Relaxed point defects in HgMg3Te4 (I-42m)

Each is one defect in a periodic cell, named by the atoms that it adds and removes. Nearby atoms may have rearranged, and its site needn't be the most stable one. Unless it was free, the lattice is the bulk crystal's, which may come from another functional.

One Mg vacancy (Hg8Mg23Te32), relaxed in r2SCAN+rVV10:
63
Lattice="-12.9193 0 0 -12.9193 -12.9193 0 6.4596 6.4596 12.9138" pbc="T T T"
Mg -16.065 -9.774 0.113
Hg -6.46 -6.46 0.117
Mg -9.774 -3.146 0.113
Hg 0 0 0.057
Te -17.745 -11.362 1.644
Te -11.253 -11.253 1.622
Te -14.476 -8.094 1.644
Te -11.362 -4.825 1.644
Te -1.666 -1.666 1.622
Te -8.094 -1.557 1.644
Te -8.134 -8.134 1.689
Te -4.785 -4.785 1.689
Mg -19.347 -9.723 3.21
Mg -16.116 -6.492 3.21
Mg -9.723 -6.427 3.21
Mg -6.492 -3.197 3.21
Mg -12.968 -9.786 3.263
Mg -12.871 -3.133 3.263
Mg -9.786 -0.048 3.263
Mg -3.133 0.048 3.263
Te -17.797 -8.042 4.809
Te -11.411 -8.006 4.821
Te -14.428 -4.913 4.821
Te -8.042 -4.878 4.809
Te -4.913 -1.509 4.821
Te -8.006 1.509 4.821
Te -11.495 -1.425 4.889
Te -1.425 1.425 4.889
Hg -9.355 -9.355 6.052
Hg -3.564 -3.564 6.052
Hg -16.04 -9.798 6.204
Hg -9.798 -3.121 6.204
Mg -6.46 -6.46 6.475
Mg -12.919 -6.46 6.634
Mg -6.46 0 6.634
Te -14.543 -8.15 8.089
Te -8.053 -8.053 8.145
Te -4.866 -4.866 8.145
Te -11.296 -4.77 8.089
Te -8.15 -1.624 8.089
Te -0.993 -0.993 8.13
Te 0.993 0.993 8.13
Te -4.77 1.624 8.089
Mg -16.089 -6.506 9.686
Mg -9.749 -6.413 9.686
Mg -6.506 -3.17 9.686
Mg -12.806 -3.07 9.715
Mg -9.85 -0.113 9.715
Mg -3.07 0.113 9.715
Mg -0.113 3.07 9.715
Mg -6.413 3.17 9.686
Te -14.524 -4.751 11.184
Te -4.751 -1.604 11.184
Te -8.168 1.604 11.184
Te 1.604 4.751 11.184
Te -8.077 -4.842 11.274
Te -4.842 4.842 11.274
Te -11.231 -1.688 11.511
Te -1.688 1.688 11.511
Hg -12.919 -6.46 12.809
Hg -6.46 0 12.809
Mg -3.221 -3.221 12.87
Mg 3.221 3.221 12.87
